Relaxed surfaces of Li2SnSe3 (Cc)

Miller indices refer to the conventional cell with roughly a = 7.2 Å, b = 12.6 Å, c = 7.1 Å, beta = 109.5°. A slab's termination, or an adsorbate's site, needn't be the most stable one. Unless it was free, the lattice is the bulk crystal's, which may come from another functional.

A (110) slab (16 Li, 24 Se and 8 Sn atoms), relaxed in r2SCAN+rVV10 with the first 18 atoms held:
48
Lattice="7.2239 0 0 -2.1068 14.0039 0 0 0 26.2518" pbc="T T F"
Sn 6.48 1.071 10.977
Sn 5.426 8.073 10.977
Se 5.266 5.599 11.811
Se 4.212 12.601 11.811
Li 0.51 4.713 12.037
Li -0.544 11.715 12.037
Se 0.358 2.35 12.8
Se -0.696 9.352 12.8
Li 2.696 1.477 13.126
Li 1.643 8.479 13.126
Se 1.748 6.044 13.766
Se 0.694 13.046 13.766
Li 4.097 5.268 14.182
Li 3.043 12.27 14.182
Se 4.066 2.813 14.748
Se 3.013 9.815 14.748
Li 6.435 2.024 14.997
Li 5.382 9.026 14.997
Li 4.286 13.609 7.507
Se 5.078 4.253 7.614
Se 4.03 11.237 7.71
Li 0.152 3.775 8.368
Li -0.886 10.488 8.44
Se 0.4 1.258 8.743
Se -0.848 8.04 8.697
Li 1.517 7.462 9.228
Li 2.648 0.468 9.402
Sn 4.082 4.353 9.822
Se 1.684 5.084 9.833
Se 0.586 12.054 9.755
Sn 2.955 11.266 9.949
Se 4.032 1.896 10.871
Se 2.914 8.847 10.869
Se 4.304 13.654 15.845
Sn 0.514 5.836 15.932
Se 5.383 6.699 15.867
Sn -0.522 12.97 15.935
Se -0.522 10.451 16.707
Se 0.448 3.441 16.847
Sn 2.972 2.743 17.002
Sn 1.956 9.595 16.985
Se 2.694 0.244 17.839
Li 4.068 5.927 17.84
Se 1.7 7.179 17.842
Li 2.917 13.144 17.864
Li 5.23 10.379 18.684
Se 4.101 3.735 18.911
Se 2.866 10.841 18.946

A (110) slab (8 Li, 12 Se and 4 Sn atoms), relaxed in r2SCAN+rVV10 with the first 8 atoms held:
24
Lattice="7.0808 0 0 1.0747 7.1435 0 0 0 25.6121" pbc="T T F"
Se 3.402 2.141 11.171
Li 4.645 4.45 11.397
Se 6.959 3.948 12.16
Li 1.09 6.131 12.486
Se 3.513 5.872 13.126
Li 3.556 0.936 13.542
Se 5.979 0.541 14.108
Li 7.111 2.766 14.357
Se 4.621 1.828 7.051
Li 5.693 3.955 7.778
Se 1.104 3.712 8.079
Li 2.073 5.96 8.591
Sn 4.504 0.749 9.195
Se 4.454 5.654 9.228
Se 6.9 0.355 10.291
Sn 1 2.683 10.298
Sn 3.412 4.611 15.234
Se 2.338 2.356 15.331
Se 5.879 4.262 16.101
Sn 7.082 6.59 16.323
Li 2.81 0.828 17.201
Se 2.334 5.898 17.236
Li 5.743 2.75 18.01
Se 4.995 0.482 18.373

A (001) slab (8 Li, 12 Se and 4 Sn atoms), relaxed in r2SCAN+rVV10 with the first 9 atoms held:
24
Lattice="7.1401 0 0 -3.57 6.2801 0 0 0 27.8174" pbc="T T F"
Se 4.723 1.038 12.978
Se 1.155 3.183 12.997
Se -2.508 5.249 13.066
Sn -0.123 5.176 13.748
Li 0.072 1.108 13.925
Li 3.488 3.175 13.892
Se -0.004 1.031 16.442
Se 3.66 3.097 16.373
Se 0.087 5.242 16.354
Li 3.361 3.189 8.512
Se 2.277 1.082 9.499
Se -1.412 3.068 9.471
Se 2.312 5.154 9.734
Sn 4.649 0.958 10.294
Li 0.945 3.129 10.445
Li -2.406 5.265 10.48
Sn 2.388 1.098 17.05
Li -1.082 3.105 17.243
Li 2.498 5.146 17.257
Se 2.449 1.038 19.691
Sn -2.277 5.047 19.826
Li 5.066 1.002 19.891
Se -0.743 3.167 19.86
Se 2.441 4.935 19.928

A (101) slab (20 Li, 30 Se and 10 Sn atoms), relaxed in r2SCAN+rVV10 with the first 24 atoms held:
60
Lattice="11.4698 0 0 0 12.5601 0 0 0 24.7927" pbc="T T F"
Sn 8.601 1.104 11.202
Sn 2.866 5.176 11.202
Se 7.126 3.097 11.348
Se 1.391 3.183 11.348
Se 1.383 7.318 11.331
Se 7.243 7.311 11.349
Li 8.653 9.385 11.343
Li 2.919 9.455 11.343
Se 1.508 11.529 11.349
Se 7.118 11.522 11.331
Li 2.814 1.108 11.46
Li 8.549 5.172 11.46
Sn 5.716 7.384 13.304
Sn 11.45 11.457 13.304
Se 9.967 1.038 13.433
Li 5.768 3.105 13.445
Li 0.033 3.175 13.445
Se 4.232 5.242 13.433
Se 4.24 9.378 13.449
Se 9.975 9.463 13.449
Se 4.357 1.031 13.45
Se 10.092 5.249 13.45
Li 11.398 7.388 13.562
Li 5.663 11.452 13.562
Se 1.142 7.382 7.026
Se 6.876 11.458 7.026
Li 8.394 0.655 7.565
Li 2.659 5.625 7.565
Li 2.469 9.3 7.71
Li 8.204 9.54 7.71
Se 3.942 0.907 9.1
Se 9.677 5.373 9.1
Se 10.11 1.168 9.19
Se 4.375 5.112 9.19
Sn 11.281 7.253 9.175
Se 4.326 9.37 9.235
Se 10.061 9.471 9.235
Sn 5.546 11.587 9.175
Li 5.315 2.815 9.712
Li 11.05 3.465 9.712
Li 5.531 7.279 9.654
Li 11.265 11.562 9.654
Sn 2.736 1.122 15.363
Sn 8.471 5.158 15.363
Li 8.232 1.263 15.459
Li 2.497 5.017 15.459
Se 6.976 7.288 15.535
Se 1.241 11.552 15.535
Se 1.524 7.295 15.582
Li 2.835 9.439 15.642
Li 8.57 9.401 15.642
Se 7.259 11.545 15.582
Se 1.156 2.994 15.692
Se 6.891 3.286 15.692
Sn 10.988 7.443 17.026
Sn 5.253 11.397 17.026
Se 4.113 1.017 17.545
Se 9.848 5.263 17.545
Se 4.3 9.339 17.742
Se 10.035 9.501 17.742
